Relaxed crystal structures

BaSrCo2O6 (P4/mmm), relaxed in r2SCAN:
{"group": "P4/mmm", "cell": {"a": 3.867, "c": 7.715}, "sites": [["Ba", "1a", 0, 0, 0], ["Sr", "1b", 0, 0, 0.5], ["Co", "2h", 0.5, 0.5, 0.2556], ["O", "1c", 0.5, 0.5, 0], ["O", "1d", 0.5, 0.5, 0.5], ["O", "4i", 0, 0.5, 0.2594]]}

KBaCo2O6 (Pmc21), relaxed in r2SCAN:
{"group": "Pmc2_1", "cell": {"a": 5.581, "b": 4.871, "c": 11.082}, "sites": [["K", "2a", 0, 0.9203, 0.395], ["Ba", "2b", 0.5, 0.9282, 0.111], ["Co", "2a", 0, 0.4682, 0.1679], ["Co", "2b", 0.5, 0.4556, 0.3528], ["O", "2a", 0, 0.1286, 0.1434], ["O", "2b", 0.5, 0.1003, 0.3574], ["O", "2a", 0, 0.6185, 0.0332], ["O", "2b", 0.5, 0.5801, 0.4978], ["O", "4c", 0.25, 0.5606, 0.259]]}

LaBiCo2O6 (P4mm), relaxed in r2SCAN:
{"group": "P4mm", "cell": {"a": 3.745, "c": 9.299}, "sites": [["Bi", "1a", 0, 0, 0], ["La", "1a", 0, 0, 0.5004], ["Co", "1b", 0.5, 0.5, 0.2765], ["Co", "1b", 0.5, 0.5, 0.7868], ["O", "1b", 0.5, 0.5, 0.0858], ["O", "1b", 0.5, 0.5, 0.5965], ["O", "2c", 0.5, 0, 0.3467], ["O", "2c", 0.5, 0, 0.8546]]}

LaBiCo2O6 (P4mm), relaxed in r2SCAN+U:
{"group": "P4mm", "cell": {"a": 3.755, "c": 9.335}, "sites": [["Bi", "1a", 0, 0, 0], ["La", "1a", 0, 0, 0.5003], ["Co", "1b", 0.5, 0.5, 0.2766], ["Co", "1b", 0.5, 0.5, 0.7876], ["O", "1b", 0.5, 0.5, 0.0865], ["O", "1b", 0.5, 0.5, 0.5981], ["O", "2c", 0.5, 0, 0.3484], ["O", "2c", 0.5, 0, 0.8563]]}

RaBaCo2O6 (Pmc21), relaxed in r2SCAN:
{"group": "Pmc2_1", "cell": {"a": 5.567, "b": 5.037, "c": 11.193}, "sites": [["Ra", "2a", 0, 0.9168, 0.398], ["Ba", "2b", 0.5, 0.9051, 0.1139], ["Co", "2a", 0, 0.453, 0.1634], ["Co", "2b", 0.5, 0.4567, 0.3484], ["O", "2a", 0, 0.1044, 0.1533], ["O", "2b", 0.5, 0.1083, 0.3596], ["O", "2a", 0, 0.6005, 0.0241], ["O", "2b", 0.5, 0.6067, 0.4878], ["O", "4c", 0.2514, 0.5646, 0.2544]]}

BaMgCo2O6 (P-1), relaxed in r2SCAN:
{"group": "P-1", "cell": {"a": 5.727, "b": 7.567, "c": 7.438, "alpha": 61.24, "beta": 100.13, "gamma": 78.59}, "sites": [["Ba", "2i", 0.208, 0.7492, 0.5022], ["Mg", "1a", 0, 0, 0], ["Mg", "1d", 0.5, 0, 0], ["Co", "2i", 0.1683, 0.3342, -0.0043], ["Co", "2i", 0.6702, 0.334, -0.0047], ["O", "2i", 0.2722, 0.0471, 0.1617], ["O", "2i", 0.7782, 0.0473, 0.1696], ["O", "2i", 0.9468, 0.3629, 0.1499], ["O", "2i", 0.4454, 0.364, 0.1482], ["O", "2i", 0.1275, 0.6692, 0.1716], ["O", "2i", 0.6266, 0.6683, 0.1703]]}

CsMgCo2O6 (P-1), relaxed in r2SCAN:
{"group": "P-1", "cell": {"a": 5.742, "b": 7.524, "c": 7.172, "alpha": 96.31, "beta": 101.36, "gamma": 78.16}, "sites": [["Cs", "2i", 0.2299, 0.2447, 0.4922], ["Mg", "2i", 0.08, 0.1677, -0.0184], ["Co", "2i", 0.4151, 0.8365, 0.0059], ["Co", "2i", 0.2472, 0.5038, -0.001], ["O", "2i", 0.2027, 0.9447, 0.1462], ["O", "2i", 0.6466, 0.9716, 0.1467], ["O", "2i", 0.3524, 0.2928, 0.1226], ["O", "2i", 0.8178, 0.2953, 0.1338], ["O", "2i", 0.0167, 0.593, 0.1474], ["O", "2i", 0.5039, 0.6178, 0.1383]]}

CsCuCo2O6 (P-1), relaxed in r2SCAN:
{"group": "P-1", "cell": {"a": 5.667, "b": 7.507, "c": 7.192, "alpha": 98.47, "beta": 100.79, "gamma": 79.2}, "sites": [["Cs", "2i", 0.2114, 0.2352, 0.4991], ["Cu", "2i", 0.0836, 0.1672, -0.0058], ["Co", "2i", 0.4175, 0.8327, -0.0002], ["Co", "2i", 0.2504, 0.5019, -0.0012], ["O", "2i", 0.1818, 0.9551, 0.1348], ["O", "2i", 0.652, 0.9663, 0.1421], ["O", "2i", 0.3374, 0.2966, 0.1301], ["O", "2i", 0.8179, 0.3006, 0.1382], ["O", "2i", 0.0102, 0.6163, 0.1387], ["O", "2i", 0.5019, 0.6238, 0.1345]]}

KLaCo2O6 (C2/c), relaxed in r2SCAN:
{"group": "C2/c", "cell": {"a": 10.521, "b": 10.575, "c": 5.921, "beta": 104.46}, "sites": [["K", "4e", 0, 0.3251, 0.25], ["La", "4e", 0, 0.8888, 0.25], ["Co", "8f", 0.2911, 0.0801, 0.2314], ["O", "8f", 0.116, 0.075, 0.1474], ["O", "8f", 0.3549, 0.2294, 0.3051], ["O", "8f", 0.3432, 0.0179, -0.0135]]}
